Relaxed structures from a DFT study of Ru(cymene)(chd) adsorbed on Ru(10-15) precovered with 5.9 O per nm²

They can include metastable forms and reference structures, such as a clean host or a free molecule. Learned potentials proposed many of the starting structures, and made any amorphous part.

A slab (O10Ru100), relaxed in rev-vdW-DF2 with the first 50 atoms held:
110
Lattice="14.2115 0 0 -6.4626 11.9131 0 0 0 27.5" pbc="T T F"
Ru 7.378 0.919 6
Ru 6.086 3.301 6
Ru 4.793 5.684 6
Ru 3.501 8.067 6
Ru 2.208 10.449 6
Ru 0.273 0.148 6.134
Ru -1.02 2.53 6.134
Ru -2.312 4.913 6.134
Ru -3.605 7.296 6.134
Ru -4.897 9.678 6.134
Ru 4.793 1.058 6.803
Ru 3.501 3.441 6.803
Ru 2.208 5.824 6.803
Ru 0.916 8.206 6.803
Ru -0.377 10.589 6.803
Ru 11.899 0.287 6.937
Ru 10.607 2.67 6.937
Ru 9.314 5.053 6.937
Ru 8.022 7.435 6.937
Ru 6.729 9.818 6.937
Ru 2.208 1.198 7.607
Ru 0.916 3.581 7.607
Ru -0.377 5.963 7.607
Ru -1.669 8.346 7.607
Ru -2.962 10.729 7.607
Ru 9.314 0.427 7.741
Ru 8.022 2.81 7.741
Ru 6.729 5.192 7.741
Ru 5.437 7.575 7.741
Ru 4.144 9.957 7.741
Ru -0.377 1.338 8.41
Ru -1.669 3.72 8.41
Ru -2.962 6.103 8.41
Ru -4.254 8.485 8.41
Ru -5.547 10.868 8.41
Ru 6.729 0.567 8.544
Ru 5.437 2.949 8.544
Ru 4.144 5.332 8.544
Ru 2.852 7.714 8.544
Ru 1.559 10.097 8.544
Ru 11.25 1.477 9.214
Ru 9.957 3.86 9.214
Ru 8.665 6.242 9.214
Ru 7.372 8.625 9.214
Ru 6.08 11.008 9.214
Ru 4.144 0.706 9.348
Ru 2.852 3.089 9.348
Ru 1.559 5.471 9.348
Ru 0.267 7.854 9.348
Ru -1.026 10.237 9.348
Ru 8.655 1.603 10
Ru 7.374 4 10.022
Ru 6.084 6.379 10.03
Ru 4.784 8.768 10.028
Ru 3.488 11.158 10.028
Ru 1.568 0.836 10.108
Ru 0.276 3.24 10.125
Ru -1.01 5.618 10.147
Ru -2.306 7.997 10.119
Ru -3.606 10.388 10.111
Ru 0.888 11.28 10.748
Ru 6.097 1.747 10.789
Ru 4.784 4.128 10.792
Ru 3.491 6.523 10.791
Ru 2.198 8.92 10.793
Ru 11.864 3.361 10.924
Ru 10.557 5.726 10.935
Ru 9.278 8.118 10.934
Ru 7.975 10.489 10.941
Ru 13.166 0.992 10.961
Ru 3.469 1.898 11.605
Ru 2.185 4.274 11.625
Ru 0.883 6.627 11.615
Ru 10.643 1.165 11.691
Ru -0.407 9.033 11.662
Ru -1.689 11.413 11.653
Ru 9.346 3.484 11.821
Ru 8.004 5.902 11.841
Ru 6.717 8.269 11.81
Ru 5.429 10.682 11.788
Ru 0.964 2.001 12.285
Ru -3.011 9.23 12.307
Ru -4.323 11.528 12.337
Ru -0.317 4.394 12.371
Ru -1.656 6.85 12.36
Ru 7.947 1.262 12.565
Ru 6.777 3.698 12.584
Ru 5.494 6.069 12.593
Ru 4.211 8.428 12.586
Ru 2.8 10.74 12.571
Ru 9.978 7.02 13.132
Ru 8.75 9.331 13.104
Ru 11.299 4.577 13.165
Ru 0.36 10.984 13.187
Ru 7.448 11.78 13.177
Ru 5.431 1.347 13.287
Ru 12.571 2.062 13.281
Ru 1.515 8.573 13.299
Ru 4.097 3.791 13.36
Ru 2.833 6.132 13.361
O 8.431 2.903 13.539
O 4.442 10.257 13.526
O 7.104 5.387 13.594
O 5.812 7.791 13.588
O -1.271 3.835 14.022
O -2.614 6.389 14.047
O 12.95 0.705 14.567
O 4.525 2.248 14.569
O 3.108 4.764 14.648
O 1.819 7.342 14.591
